Relaxed crystal structures

PrPt5 (P6/mmm), relaxed in r2SCAN:
{"group": "P6/mmm", "cell": {"a": 5.395, "c": 4.41}, "sites": [["Pr", "1a", 0, 0, 0], ["Pt", "2c", "1/3", "2/3", 0], ["Pt", "3g", 0.5, 0, 0.5]]}

BaPt5 (P6/mmm), relaxed in r2SCAN:
{"group": "P6/mmm", "cell": {"a": 5.571, "c": 4.323}, "sites": [["Ba", "1a", 0, 0, 0], ["Pt", "2c", "1/3", "2/3", 0], ["Pt", "3g", 0.5, 0, 0.5]]}

UPt5 (F-43m), relaxed in r2SCAN:
{"group": "F-43m", "cell": {"a": 7.464}, "sites": [["U", "4a", 0, 0, 0], ["Pt", "4c", 0.25, 0.25, 0.25], ["Pt", "16e", 0.6246, 0.6246, 0.6246]]}

PdPt5 (Cmmm), relaxed in r2SCAN:
{"group": "Cmmm", "cell": {"a": 3.943, "b": 11.806, "c": 3.925}, "sites": [["Pd", "2a", 0, 0, 0], ["Pt", "2c", 0.5, 0, 0.5], ["Pt", "4i", 0, 0.3349, 0], ["Pt", "4j", 0, 0.1672, 0.5]]}

PdPt5 (P-3m1), relaxed in r2SCAN:
{"group": "P-3m1", "cell": {"a": 2.778, "c": 27.352}, "sites": [["Pd", "2d", "1/3", "2/3", 0.0409], ["Pt", "2c", 0, 0, 0.1236], ["Pt", "2d", "2/3", "1/3", 0.2075], ["Pt", "2d", "1/3", "2/3", 0.2911], ["Pt", "2c", 0, 0, 0.3746], ["Pt", "2d", "2/3", "1/3", 0.4582]]}

RhPt5 (P-3m1), relaxed in r2SCAN:
{"group": "P-3m1", "cell": {"a": 2.762, "c": 27.329}, "sites": [["Rh", "2d", "1/3", "2/3", 0.0383], ["Pt", "2c", 0, 0, 0.1198], ["Pt", "2d", "2/3", "1/3", 0.2046], ["Pt", "2d", "1/3", "2/3", 0.2892], ["Pt", "2c", 0, 0, 0.3735], ["Pt", "2d", "2/3", "1/3", 0.4578]]}

KPt5 (P6/mmm), relaxed in r2SCAN:
{"group": "P6/mmm", "cell": {"a": 5.472, "c": 4.305}, "sites": [["K", "1a", 0, 0, 0], ["Pt", "2c", "1/3", "2/3", 0], ["Pt", "3g", 0.5, 0, 0.5]]}

NiPt5 (I4/mmm), relaxed in r2SCAN:
{"group": "I4/mmm", "cell": {"a": 11.695, "c": 7.74}, "sites": [["Ni", "8i", 0.1593, 0, 0], ["Ni", "4e", 0, 0, 0.2335], ["Pt", "4c", 0, 0.5, 0], ["Pt", "16l", 0.3329, 0.169, 0], ["Pt", "8j", 0.3389, 0.5, 0], ["Pt", "16m", 0.1587, 0.1587, 0.2365], ["Pt", "16n", 0, 0.3301, 0.2463]]}

PdPt5 (P-3m1), relaxed in r2SCAN:
{"group": "P-3m1", "cell": {"a": 2.786, "c": 54.499}, "sites": [["Pd", "2d", "1/3", "2/3", 0.0206], ["Pd", "2c", 0, 0, 0.0617], ["Pt", "2d", "2/3", "1/3", 0.1032], ["Pt", "2d", "1/3", "2/3", 0.1451], ["Pt", "2c", 0, 0, 0.1868], ["Pt", "2d", "2/3", "1/3", 0.2286], ["Pt", "2d", "1/3", "2/3", 0.2703], ["Pt", "2c", 0, 0, 0.3121], ["Pt", "2d", "2/3", "1/3", 0.3538], ["Pt", "2d", "1/3", "2/3", 0.3956], ["Pt", "2c", 0, 0, 0.4374], ["Pt", "2d", "2/3", "1/3", 0.4791]]}

PdPt5 (P4/mmm), relaxed in r2SCAN:
{"group": "P4/mmm", "cell": {"a": 2.78, "c": 11.826}, "sites": [["Pd", "1a", 0, 0, 0], ["Pt", "1d", 0.5, 0.5, 0.5], ["Pt", "2g", 0, 0, 0.3329], ["Pt", "2h", 0.5, 0.5, 0.1658]]}

PdPt5 (C2/m), relaxed in r2SCAN:
{"group": "C2/m", "cell": {"a": 4.818, "b": 8.343, "c": 4.819, "beta": 109.34}, "sites": [["Pd", "2a", 0, 0, 0], ["Pt", "4g", 0, 0.334, 0], ["Pt", "2d", 0, 0.5, 0.5], ["Pt", "4h", 0, 0.1673, 0.5]]}
